Relaxed structures: Fm-3m Rh(111) on Pa-3 PdSb2(111)

12 cells of Rh(111) on 1 of PdSb2(111), with [11-2] along [10-1]; the film is strained by −1.2% and −1.2% in the plane and +0.8% along its normal. The learned potential PET-MAD placed the film on the substrate, for up to three pairs of terminations. DFT then relaxed up to 6 Å on each side of the interface, with the rest of the substrate held and the rest of the film rigid, and the same atoms of each slab alone.

The interface (16 Pd, 72 Rh and 32 Sb atoms), relaxed in r2SCAN+rVV10:
120
Lattice="9.185 0 0 -4.5925 7.9545 0 0 0 40.32" pbc="T T F"
Sb 6.09 0.186 6.869
Sb 1.696 2.577 6.872
Sb 5.968 5.168 6.875
Sb -1.052 1.977 7.956
Sb 3.392 6.056 7.957
Sb -2.348 7.867 7.95
Sb 4.59 2.656 8.367
Pd 4.653 0.016 9.18
Pd 2.276 3.918 9.179
Pd 6.846 4.018 9.184
Pd -4.588 7.952 9.441
Sb -0.002 5.303 9.635
Sb 6.844 0.011 10.684
Sb 1.187 2.019 10.685
Sb 5.75 5.913 10.687
Sb 3.508 0.651 11.557
Sb 6.868 2.705 11.559
Sb 3.401 4.589 11.558
Sb 0 5.303 12.525
Pd 0 2.651 12.978
Pd 4.593 2.651 12.978
Pd -2.296 6.629 12.978
Pd 2.296 6.629 12.978
Sb 0 0 13.431
Sb 5.753 0.67 14.379
Sb 2.296 2.637 14.379
Sb 5.728 4.647 14.379
Sb -1.135 3.307 15.327
Sb 2.296 5.318 15.327
Sb -1.161 7.284 15.327
Sb 0.002 0.001 16.279
Pd 2.312 1.32 16.717
Pd 6.89 1.349 16.722
Pd 0 5.306 16.686
Pd 4.578 5.301 16.724
Sb 4.582 2.66 17.298
Sb 1.121 3.285 18.063
Sb -2.319 5.353 18.058
Sb 1.201 7.286 18.063
Sb 2.257 0.054 19.114
Sb 8.016 1.942 19.121
Sb 3.514 5.993 19.142
Sb 4.591 2.66 20.336
Pd -2.282 3.99 20.3
Pd 2.288 4.003 20.302
Pd -0.013 7.946 20.302
Pd 0.009 0.027 20.42
Sb 0 5.312 20.544
Rh 3.03 0.007 22.571
Rh 7.645 0.009 22.588
Rh 0.771 1.343 22.598
Rh 5.376 1.333 22.571
Rh -1.517 2.633 22.558
Rh 3.048 2.648 22.573
Rh 0.78 3.941 22.621
Rh 5.352 4.009 22.575
Rh -1.575 5.324 22.62
Rh 3.075 5.337 22.566
Rh -3.823 6.633 22.594
Rh 0.799 6.675 22.623
Rh 4.574 0.007 24.776
Rh 2.29 1.328 24.77
Rh 6.883 1.33 24.768
Rh -0.011 2.649 24.776
Rh 4.587 2.653 24.766
Rh 2.304 3.989 24.779
Rh 6.883 3.961 24.773
Rh -0.006 5.304 24.781
Rh 4.588 5.301 24.768
Rh -2.299 6.64 24.782
Rh 2.294 6.622 24.777
Rh 4.583 7.954 24.774
Rh 1.52 0.002 26.966
Rh 3.818 1.325 26.962
Rh 8.414 1.319 26.968
Rh 6.115 2.644 26.963
Rh 1.525 2.651 26.958
Rh -0.771 3.974 26.961
Rh 3.824 3.978 26.959
Rh 1.525 5.305 26.965
Rh 6.117 5.301 26.957
Rh -0.776 6.624 26.965
Rh 3.821 6.628 26.962
Rh 1.523 7.954 26.955
Rh 0.752 1.313 29.176
Rh 5.344 1.313 29.176
Rh 3.048 2.639 29.176
Rh 7.64 2.639 29.176
Rh 0.752 3.965 29.176
Rh 5.344 3.965 29.176
Rh -1.544 5.29 29.176
Rh 3.048 5.29 29.176
Rh 0.752 6.616 29.176
Rh 5.344 6.616 29.176
Rh -1.545 7.942 29.176
Rh 3.048 7.942 29.176
Rh 2.279 1.306 31.352
Rh 6.871 1.306 31.352
Rh -0.018 2.632 31.352
Rh 4.575 2.632 31.352
Rh 2.279 3.958 31.352
Rh 6.871 3.958 31.352
Rh -0.017 5.283 31.352
Rh 4.575 5.283 31.352
Rh -2.314 6.609 31.352
Rh 2.279 6.609 31.352
Rh -0.018 7.935 31.352
Rh 4.575 7.935 31.352
Rh 3.811 1.307 33.511
Rh 8.404 1.307 33.511
Rh 1.515 2.633 33.511
Rh 6.108 2.633 33.511
Rh -0.781 3.959 33.511
Rh 3.811 3.959 33.511
Rh 1.515 5.285 33.511
Rh 6.108 5.285 33.511
Rh -0.781 6.61 33.511
Rh 3.811 6.61 33.511
Rh -3.077 7.936 33.511
Rh 1.515 7.936 33.511

The slab of Pa-3 PdSb2(111) alone (16 Pd and 32 Sb atoms), relaxed in r2SCAN+rVV10:
48
Lattice="9.185 0 0 -4.5925 7.9545 0 0 0 28" pbc="T T F"
Sb 6.09 0.186 7
Sb 1.696 2.577 7.003
Sb 5.968 5.168 7.005
Sb -1.052 1.977 8.086
Sb 3.392 6.056 8.088
Sb -2.348 7.867 8.081
Sb 4.59 2.656 8.498
Pd 4.653 0.016 9.31
Pd 2.276 3.918 9.31
Pd 6.846 4.018 9.315
Pd -4.588 7.952 9.571
Sb -0.002 5.303 9.766
Sb 6.844 0.011 10.814
Sb 1.187 2.019 10.816
Sb 5.75 5.913 10.817
Sb 3.508 0.651 11.687
Sb 6.868 2.705 11.689
Sb 3.401 4.589 11.689
Sb 0 5.303 12.656
Pd 0 2.651 13.109
Pd 4.593 2.651 13.109
Pd -2.296 6.629 13.109
Pd 2.296 6.629 13.109
Sb 0 0 13.562
Sb 5.753 0.67 14.51
Sb 2.296 2.637 14.51
Sb 5.728 4.647 14.51
Sb -1.135 3.307 15.457
Sb 2.296 5.318 15.457
Sb -1.161 7.284 15.457
Sb 4.587 7.951 16.404
Pd 0.003 5.306 16.824
Pd 2.301 1.324 16.878
Pd 6.878 1.324 16.882
Pd 4.605 5.291 16.877
Sb 4.573 2.642 17.48
Sb 1.02 3.298 18.267
Sb -2.255 5.429 18.259
Sb 1.254 7.176 18.262
Sb 2.29 0.123 19.3
Sb 7.923 1.923 19.294
Sb 3.596 5.902 19.302
Sb 4.567 2.685 20.338
Pd -2.269 4.029 20.427
Pd 2.224 4.024 20.435
Pd 0.017 7.903 20.434
Pd -0.001 0.012 20.478
Sb -0.015 5.303 21.036

The strained slab of Fm-3m Rh(111) alone (72 Rh atoms), relaxed in r2SCAN+rVV10:
72
Lattice="9.185 0 0 -4.5925 7.9545 0 0 0 24" pbc="T T F"
Rh 3.057 0.007 6.558
Rh 7.649 0.007 6.557
Rh 0.762 1.332 6.558
Rh 5.354 1.332 6.558
Rh 3.057 2.657 6.558
Rh 7.65 2.657 6.558
Rh 0.761 3.984 6.558
Rh 5.353 3.984 6.558
Rh -1.534 5.31 6.557
Rh 3.058 5.31 6.557
Rh 0.761 6.634 6.558
Rh 5.353 6.634 6.557
Rh 4.586 0.005 8.716
Rh 9.178 0.005 8.715
Rh 2.289 1.331 8.717
Rh 6.882 1.331 8.716
Rh -0.007 2.656 8.716
Rh 4.586 2.656 8.716
Rh 2.29 3.982 8.716
Rh 6.882 3.983 8.716
Rh -0.007 5.308 8.716
Rh 4.585 5.308 8.717
Rh -2.303 6.633 8.716
Rh 2.289 6.633 8.716
Rh 1.523 0.006 10.895
Rh 6.115 0.006 10.895
Rh 3.82 1.332 10.895
Rh 8.412 1.332 10.895
Rh 1.523 2.658 10.895
Rh 6.116 2.658 10.894
Rh -0.773 3.984 10.894
Rh 3.819 3.984 10.895
Rh 1.523 5.309 10.895
Rh 6.116 5.309 10.895
Rh -0.773 6.635 10.895
Rh 3.82 6.635 10.895
Rh 3.055 0.007 13.108
Rh 7.648 0.007 13.108
Rh 0.759 1.333 13.108
Rh 5.351 1.333 13.108
Rh 3.055 2.659 13.108
Rh 7.648 2.659 13.108
Rh 0.759 3.984 13.108
Rh 5.351 3.984 13.108
Rh -1.537 5.31 13.108
Rh 3.055 5.31 13.108
Rh 0.759 6.636 13.108
Rh 5.352 6.636 13.108
Rh 4.582 0 15.284
Rh 9.175 0 15.284
Rh 2.286 1.326 15.284
Rh 6.878 1.326 15.284
Rh -0.01 2.651 15.284
Rh 4.582 2.651 15.284
Rh 2.286 3.977 15.284
Rh 6.878 3.977 15.284
Rh -0.01 5.303 15.284
Rh 4.582 5.303 15.284
Rh -2.306 6.629 15.284
Rh 2.286 6.629 15.284
Rh 1.522 0.001 17.443
Rh 6.115 0.001 17.443
Rh 3.819 1.327 17.443
Rh 8.411 1.327 17.443
Rh 1.522 2.653 17.443
Rh 6.115 2.653 17.443
Rh -0.774 3.978 17.443
Rh 3.819 3.978 17.443
Rh 1.522 5.304 17.443
Rh 6.115 5.304 17.443
Rh -0.774 6.63 17.443
Rh 3.819 6.63 17.443

The interface (16 Pd, 72 Rh and 32 Sb atoms), relaxed in r2SCAN+rVV10:
120
Lattice="9.185 0 0 -4.5925 7.9545 0 0 0 40.32" pbc="T T F"
Sb 4.591 7.948 6.821
Pd 2.242 1.285 7.391
Pd 6.946 1.292 7.386
Pd 0.001 5.296 7.395
Pd 4.586 5.36 7.391
Sb 4.593 2.645 7.471
Sb -2.289 5.144 8.547
Sb 1.008 7.361 8.548
Sb 1.282 3.394 8.55
Sb -1.029 2.019 9.565
Sb 3.358 6.056 9.569
Sb -2.326 7.831 9.569
Sb 4.593 2.652 10.342
Pd 0.002 0.001 11.014
Pd 4.586 0.011 10.968
Pd 2.312 3.98 10.967
Pd 6.884 3.965 10.966
Sb 0.001 5.303 11.42
Sb 1.135 1.996 12.369
Sb -3.432 5.973 12.369
Sb 2.296 7.94 12.369
Sb 3.457 0.655 13.317
Sb 6.889 2.666 13.317
Sb 3.432 4.633 13.317
Sb 0 5.303 14.265
Pd 0 2.651 14.718
Pd 4.593 2.651 14.718
Pd -2.296 6.629 14.718
Pd 2.296 6.629 14.718
Sb 0 0 15.171
Sb 5.697 0.651 16.121
Sb 2.309 2.697 16.124
Sb 5.776 4.61 16.125
Sb -1.111 3.289 17.103
Sb 2.277 5.352 17.102
Sb -1.18 7.264 17.102
Sb 4.576 7.95 17.963
Pd 6.793 1.273 18.428
Pd 2.292 1.418 18.42
Pd 4.673 5.259 18.427
Pd -0.014 5.306 18.624
Sb 4.583 2.649 19.482
Sb 1.249 3.475 20.18
Sb -2.214 5.131 20.192
Sb 0.916 7.304 20.21
Sb 2.092 0.161 20.625
Sb 7.955 1.802 20.628
Sb 3.63 6.006 20.627
Rh 4.58 2.653 22.158
Rh 9.161 0.013 22.295
Rh -0.02 5.316 22.427
Rh 4.525 0.04 22.499
Rh 6.87 3.93 22.478
Rh 2.332 4.015 22.473
Rh 0.046 2.71 22.629
Rh -2.305 6.558 22.628
Rh 2.204 6.671 22.621
Rh 6.774 1.326 22.749
Rh 2.319 1.422 22.743
Rh 4.635 5.229 22.747
Rh 1.495 0 24.803
Rh 3.827 1.33 24.812
Rh 8.41 1.318 24.805
Rh 6.086 2.673 24.81
Rh -0.789 3.976 24.779
Rh 3.799 3.951 24.805
Rh 1.508 5.303 24.777
Rh -0.783 6.632 24.784
Rh 3.808 6.643 24.793
Rh 1.512 2.673 24.855
Rh 6.118 5.295 24.855
Rh 1.493 7.946 24.857
Rh 0.744 1.321 26.999
Rh 5.335 1.323 27.014
Rh 3.038 2.643 27.012
Rh 7.63 2.652 26.993
Rh 0.737 3.981 27.003
Rh 5.33 3.972 27.014
Rh -1.544 5.297 27.005
Rh 3.03 5.295 26.99
Rh 0.732 6.616 27.005
Rh 5.33 6.622 26.994
Rh -1.553 7.943 26.994
Rh 3.036 7.948 26.997
Rh 2.268 1.313 29.211
Rh 6.86 1.313 29.211
Rh -0.028 2.638 29.211
Rh 4.564 2.638 29.211
Rh 2.268 3.964 29.211
Rh 6.86 3.964 29.211
Rh -0.028 5.29 29.211
Rh 4.564 5.29 29.211
Rh -2.325 6.616 29.211
Rh 2.268 6.616 29.211
Rh -0.029 7.941 29.211
Rh 4.564 7.941 29.211
Rh 3.795 1.306 31.386
Rh 8.387 1.306 31.386
Rh 1.498 2.631 31.386
Rh 6.091 2.631 31.386
Rh -0.798 3.957 31.386
Rh 3.795 3.957 31.386
Rh 1.499 5.283 31.386
Rh 6.091 5.283 31.386
Rh -0.798 6.608 31.386
Rh 3.795 6.608 31.386
Rh -3.094 7.934 31.386
Rh 1.498 7.934 31.386
Rh 0.735 1.307 33.545
Rh 5.327 1.307 33.545
Rh 3.031 2.633 33.545
Rh 7.624 2.633 33.545
Rh 0.735 3.958 33.545
Rh 5.327 3.958 33.545
Rh -1.561 5.284 33.545
Rh 3.031 5.284 33.545
Rh 0.735 6.61 33.545
Rh 5.327 6.61 33.545
Rh -1.561 7.936 33.545
Rh 3.031 7.936 33.545

The slab of Pa-3 PdSb2(111) alone (16 Pd and 32 Sb atoms), relaxed in r2SCAN+rVV10:
48
Lattice="9.185 0 0 -4.5925 7.9545 0 0 0 28" pbc="T T F"
Sb 4.591 7.948 6.997
Pd 2.242 1.285 7.567
Pd 6.946 1.292 7.563
Sb 4.593 2.645 7.647
Pd 0.001 5.296 7.571
Pd 4.586 5.36 7.567
Sb 1.282 3.394 8.727
Sb -2.289 5.144 8.723
Sb 1.008 7.361 8.725
Sb -1.029 2.019 9.741
Sb 3.358 6.056 9.745
Sb -2.326 7.831 9.745
Sb 4.593 2.652 10.519
Pd 4.586 0.011 11.144
Pd 2.312 3.98 11.143
Pd 6.884 3.965 11.143
Pd 0.002 0.001 11.19
Sb 0.001 5.303 11.597
Sb 1.135 1.996 12.546
Sb -3.432 5.973 12.546
Sb 2.296 7.94 12.546
Sb 3.457 0.655 13.493
Sb 6.889 2.666 13.493
Sb 3.432 4.633 13.493
Sb 0 5.303 14.441
Pd 0 2.651 14.894
Pd 4.593 2.651 14.894
Pd -2.296 6.629 14.894
Pd 2.296 6.629 14.894
Sb 0 0 15.347
Sb 5.764 0.705 16.32
Sb 2.329 2.619 16.311
Sb 5.688 4.638 16.338
Sb -1.169 3.289 17.188
Sb 2.342 5.309 17.184
Sb -1.17 7.324 17.177
Sb -4.579 7.941 18.251
Pd -0.009 5.309 18.451
Pd 2.336 1.276 18.635
Pd 6.936 1.379 18.67
Pd 4.527 5.287 18.703
Sb 4.602 2.637 19.452
Sb 1.047 3.287 19.871
Sb -2.255 5.414 19.95
Sb 1.224 7.212 19.878
Sb 3.301 0.239 20.941
Sb 7.531 2.721 20.95
Sb 3.055 5.127 20.965

The interface (16 Pd, 72 Rh and 32 Sb atoms), relaxed in r2SCAN+rVV10:
120
Lattice="9.185 0 0 -4.5925 7.9545 0 0 0 40.96" pbc="T T F"
Sb 4.592 2.646 6.742
Sb 5.964 0.218 7.817
Sb 1.8 2.673 7.819
Sb 6.013 5.05 7.817
Sb 2.26 0.014 8.84
Sb 8.041 1.937 8.836
Sb 3.488 5.994 8.839
Sb 4.592 2.649 9.62
Pd 4.602 0.011 10.166
Pd 2.307 3.967 10.164
Pd 6.877 3.971 10.167
Pd 0.008 0 10.296
Sb 0.001 5.301 10.598
Sb 1.158 2.018 11.604
Sb -3.424 5.941 11.602
Sb 2.273 7.941 11.599
Sb 3.465 0.652 12.527
Sb 6.889 2.665 12.525
Sb 3.424 4.628 12.527
Sb 0 5.303 13.474
Pd 0 2.651 13.927
Pd 4.593 2.651 13.927
Pd -2.296 6.629 13.927
Pd 2.296 6.629 13.927
Sb 0 0 14.38
Sb 5.753 0.67 15.328
Sb 2.296 2.637 15.328
Sb 5.728 4.647 15.328
Sb -1.135 3.307 16.275
Sb 2.296 5.318 16.275
Sb -1.161 7.284 16.275
Sb -4.588 7.954 17.223
Pd 0.001 5.308 17.617
Pd 2.303 1.336 17.66
Pd 6.886 1.329 17.671
Pd 4.598 5.305 17.678
Sb 4.587 2.661 18.204
Sb 1.105 3.321 19.021
Sb -2.274 5.358 19.019
Sb 1.187 7.247 19.028
Sb 2.294 0.035 20.05
Sb 8.028 1.983 20.055
Sb 3.478 5.981 20.102
Sb 4.616 2.656 21.186
Pd -2.249 4.004 21.183
Pd 2.288 3.99 21.184
Pd -0.008 7.931 21.188
Pd 0.02 0.036 21.267
Rh 3.032 0.006 23.343
Rh -1.482 2.629 23.333
Rh 3.103 5.37 23.327
Rh 7.631 0.012 23.372
Rh 5.406 1.341 23.383
Rh 0.807 1.387 23.378
Rh 3.064 2.646 23.381
Rh 0.743 3.997 23.357
Rh 5.368 4.019 23.375
Rh -1.484 5.359 23.36
Rh -3.784 6.609 23.369
Rh 0.805 6.601 23.358
Rh 0.015 0.007 25.54
Rh 4.602 0.006 25.533
Rh 2.312 1.336 25.546
Rh 6.909 1.339 25.548
Rh 0.018 2.662 25.539
Rh -2.276 3.982 25.534
Rh 2.317 3.993 25.537
Rh 0.018 5.311 25.533
Rh 4.608 5.312 25.54
Rh -2.276 6.638 25.541
Rh 2.312 6.636 25.54
Rh 4.612 2.66 25.55
Rh 1.547 0.006 27.734
Rh 6.139 0.01 27.73
Rh -0.743 1.335 27.733
Rh 3.846 1.33 27.727
Rh 1.55 2.661 27.729
Rh 6.144 2.66 27.728
Rh -0.742 3.986 27.735
Rh 3.844 3.989 27.727
Rh -3.042 5.31 27.73
Rh 1.548 5.317 27.736
Rh -0.75 6.63 27.733
Rh 3.843 6.639 27.731
Rh 0.776 1.323 29.945
Rh 5.369 1.323 29.945
Rh -1.52 2.649 29.945
Rh 3.073 2.649 29.945
Rh 0.776 3.974 29.945
Rh 5.369 3.974 29.945
Rh -1.52 5.3 29.945
Rh 3.073 5.3 29.945
Rh -3.816 6.626 29.945
Rh 0.776 6.626 29.945
Rh -1.52 7.952 29.945
Rh 3.072 7.952 29.945
Rh 2.303 1.316 32.121
Rh 6.896 1.316 32.121
Rh 0.007 2.642 32.121
Rh 4.6 2.642 32.121
Rh -2.289 3.967 32.121
Rh 2.303 3.967 32.121
Rh 0.007 5.293 32.121
Rh 4.6 5.293 32.121
Rh -2.289 6.619 32.121
Rh 2.303 6.619 32.121
Rh -4.586 7.945 32.121
Rh 0.007 7.945 32.121
Rh -0.757 1.317 34.279
Rh 3.836 1.317 34.279
Rh 1.54 2.643 34.279
Rh 6.132 2.643 34.279
Rh -0.757 3.969 34.279
Rh 3.836 3.969 34.279
Rh -3.053 5.295 34.279
Rh 1.54 5.295 34.279
Rh -0.757 6.62 34.279
Rh 3.836 6.62 34.279
Rh -3.053 7.946 34.279
Rh 1.54 7.946 34.279

The slab of Pa-3 PdSb2(111) alone (16 Pd and 32 Sb atoms), relaxed in r2SCAN+rVV10:
48
Lattice="9.185 0 0 -4.5925 7.9545 0 0 0 28" pbc="T T F"
Sb 4.592 2.646 6.724
Sb 5.964 0.218 7.798
Sb 1.8 2.673 7.8
Sb 6.013 5.05 7.798
Sb 2.26 0.014 8.822
Sb 8.041 1.937 8.818
Sb 3.488 5.994 8.821
Sb 4.592 2.649 9.602
Pd 4.602 0.011 10.147
Pd 2.307 3.967 10.146
Pd 6.877 3.971 10.148
Pd 0.008 0 10.277
Sb 0.001 5.301 10.579
Sb 1.158 2.018 11.585
Sb -3.424 5.941 11.583
Sb 2.273 7.941 11.581
Sb 3.465 0.652 12.508
Sb 6.889 2.665 12.507
Sb 3.424 4.628 12.508
Sb 0 5.303 13.455
Pd 0 2.651 13.908
Pd 4.593 2.651 13.908
Pd -2.296 6.629 13.908
Pd 2.296 6.629 13.908
Sb 0 0 14.361
Sb 5.753 0.67 15.309
Sb 2.296 2.637 15.309
Sb 5.728 4.647 15.309
Sb -1.135 3.307 16.257
Sb 2.296 5.318 16.257
Sb -1.161 7.284 16.257
Sb 9.176 0.003 17.183
Pd -0.005 5.306 17.627
Pd 2.288 1.324 17.664
Pd 6.885 1.318 17.673
Pd 4.603 5.319 17.671
Sb 4.575 2.651 18.221
Sb 1.05 3.279 19.039
Sb 1.231 7.211 19.045
Sb -2.285 5.402 19.052
Sb 2.283 0.12 20.082
Sb 7.935 1.925 20.091
Sb 3.582 5.961 20.101
Sb 4.513 2.662 21.078
Pd 4.61 0.081 21.163
Pd 6.762 3.939 21.169
Pd 2.31 3.997 21.169
Pd 0.012 0.039 21.287
